Relaxed surfaces of ZrGaGe (Cmcm)

Miller indices refer to the conventional cell with roughly a = 3.9 Å, b = 14.9 Å, c = 3.8 Å. A slab's termination, or an adsorbate's site, needn't be the most stable one. Unless it was free, the lattice is the bulk crystal's, which may come from another functional.

A (100) slab (10 Ga, 10 Ge and 10 Zr atoms), relaxed in r2SCAN:
30
Lattice="3.8093 0 0 0 14.8928 0 0 0 22.6897" pbc="T T F"
Ge 0.952 6.625 7.391
Ge 2.857 8.268 7.391
Zr 0.952 1.333 7.527
Zr 2.857 13.56 7.527
Ga 2.857 3.411 7.657
Ga 0.952 11.482 7.657
Ge 2.857 1.014 9.412
Ga 0.952 3.791 9.366
Zr 2.857 6.012 9.436
Zr 0.952 8.88 9.436
Ga 2.857 11.101 9.366
Ge 0.952 13.879 9.412
Zr 0.952 1.426 11.345
Ga 2.857 3.703 11.345
Ge 0.952 6.477 11.345
Ge 2.857 8.416 11.345
Ga 0.952 11.189 11.345
Zr 2.857 13.467 11.345
Ge 2.857 1.014 13.278
Ga 0.952 3.791 13.324
Zr 2.857 6.012 13.254
Zr 0.952 8.88 13.254
Ga 2.857 11.101 13.324
Ge 0.952 13.879 13.278
Ga 2.857 3.411 15.033
Ga 0.952 11.482 15.033
Zr 0.952 1.333 15.163
Zr 2.857 13.56 15.163
Ge 0.952 6.625 15.298
Ge 2.857 8.268 15.298

A (100) slab with O added as an adsorbate (20 Ga, 20 Ge, 1 O and 20 Zr atoms), relaxed in r2SCAN with the first 36 atoms held:
61
Lattice="7.6186 0 0 0 14.8928 0 0 0 22.6897" pbc="T T F"
Ge 0.952 6.625 6.141
Ge 4.762 6.625 6.141
Ge 2.857 8.268 6.141
Ge 6.666 8.268 6.141
Zr 0.952 1.333 6.277
Zr 4.762 1.333 6.277
Zr 2.857 13.56 6.277
Zr 6.666 13.56 6.277
Ga 2.857 3.411 6.407
Ga 6.666 3.411 6.407
Ga 0.952 11.482 6.407
Ga 4.762 11.482 6.407
Ga 0.952 3.791 8.116
Ga 4.762 3.791 8.116
Ga 2.857 11.101 8.116
Ga 6.666 11.101 8.116
Ge 2.857 1.014 8.162
Ge 6.666 1.014 8.162
Zr 2.857 6.012 8.186
Zr 6.666 6.012 8.186
Zr 0.952 8.88 8.186
Zr 4.762 8.88 8.186
Ge 0.952 13.879 8.162
Ge 4.762 13.879 8.162
Zr 0.952 1.426 10.095
Zr 4.762 1.426 10.095
Ga 2.857 3.703 10.095
Ga 6.666 3.703 10.095
Ge 0.952 6.477 10.095
Ge 4.762 6.477 10.095
Ge 2.857 8.416 10.095
Ge 6.666 8.416 10.095
Ga 0.952 11.189 10.095
Ga 4.762 11.189 10.095
Zr 2.857 13.467 10.095
Zr 6.666 13.467 10.095
Ge 2.857 1.087 11.939
Zr 2.857 6.034 11.994
Zr 6.666 6.025 12.001
Zr 0.948 8.849 12.002
Zr 4.766 8.849 12.002
Ge 0.961 13.909 12.032
Ge 4.753 13.909 12.032
Ge 6.666 0.947 12.107
Ga 0.933 3.821 12.062
Ga 4.781 3.821 12.062
Ga 2.857 11.047 12.054
Ga 6.666 11.061 12.108
Ga 6.666 3.321 13.789
Ga 2.857 3.653 13.796
Ga 0.972 11.432 13.759
Ga 4.742 11.432 13.759
Zr 6.666 13.497 13.894
Zr 2.857 13.561 13.93
Zr 1.186 1.335 14.014
Zr 4.528 1.335 14.014
Ge 6.666 8.267 14.041
Ge 0.953 6.6 14.073
Ge 4.761 6.6 14.073
Ge 2.857 8.258 14.074
O 2.857 0.457 14.983

A (100) slab with O added as an adsorbate (20 Ga, 20 Ge, 1 O and 20 Zr atoms), relaxed in r2SCAN with the first 36 atoms held:
61
Lattice="7.6186 0 0 0 14.8928 0 0 0 22.6897" pbc="T T F"
Ge 0.952 6.625 6.141
Ge 4.762 6.625 6.141
Ge 2.857 8.268 6.141
Ge 6.666 8.268 6.141
Zr 0.952 1.333 6.277
Zr 4.762 1.333 6.277
Zr 2.857 13.56 6.277
Zr 6.666 13.56 6.277
Ga 2.857 3.411 6.407
Ga 6.666 3.411 6.407
Ga 0.952 11.482 6.407
Ga 4.762 11.482 6.407
Ga 0.952 3.791 8.116
Ga 4.762 3.791 8.116
Ga 2.857 11.101 8.116
Ga 6.666 11.101 8.116
Ge 2.857 1.014 8.162
Ge 6.666 1.014 8.162
Zr 2.857 6.012 8.186
Zr 6.666 6.012 8.186
Zr 0.952 8.88 8.186
Zr 4.762 8.88 8.186
Ge 0.952 13.879 8.162
Ge 4.762 13.879 8.162
Zr 0.952 1.426 10.095
Zr 4.762 1.426 10.095
Ga 2.857 3.703 10.095
Ga 6.666 3.703 10.095
Ge 0.952 6.477 10.095
Ge 4.762 6.477 10.095
Ge 2.857 8.416 10.095
Ge 6.666 8.416 10.095
Ga 0.952 11.189 10.095
Ga 4.762 11.189 10.095
Zr 2.857 13.467 10.095
Zr 6.666 13.467 10.095
Ge 2.85 1.007 12.025
Ge 6.662 0.995 12.027
Ga 0.945 3.845 12.048
Zr 2.855 6.029 12
Zr 6.666 6.029 11.997
Zr 0.952 8.864 11.997
Zr 4.763 8.863 12
Ga 6.674 11.048 12.048
Ge 0.956 13.898 12.027
Ge 4.768 13.886 12.025
Ga 4.75 3.816 12.061
Ga 2.868 11.077 12.061
Ga 6.667 3.469 13.75
Ga 0.952 11.424 13.75
Ga 2.835 3.47 13.757
Ga 4.784 11.423 13.757
Zr 4.728 1.391 13.883
Zr 2.89 13.502 13.883
Zr 0.921 1.292 14.018
Zr 6.698 13.601 14.018
Ge 0.952 6.618 14.06
Ge 4.76 6.613 14.057
Ge 2.859 8.279 14.057
Ge 6.666 8.274 14.06
O 0 0 15.217
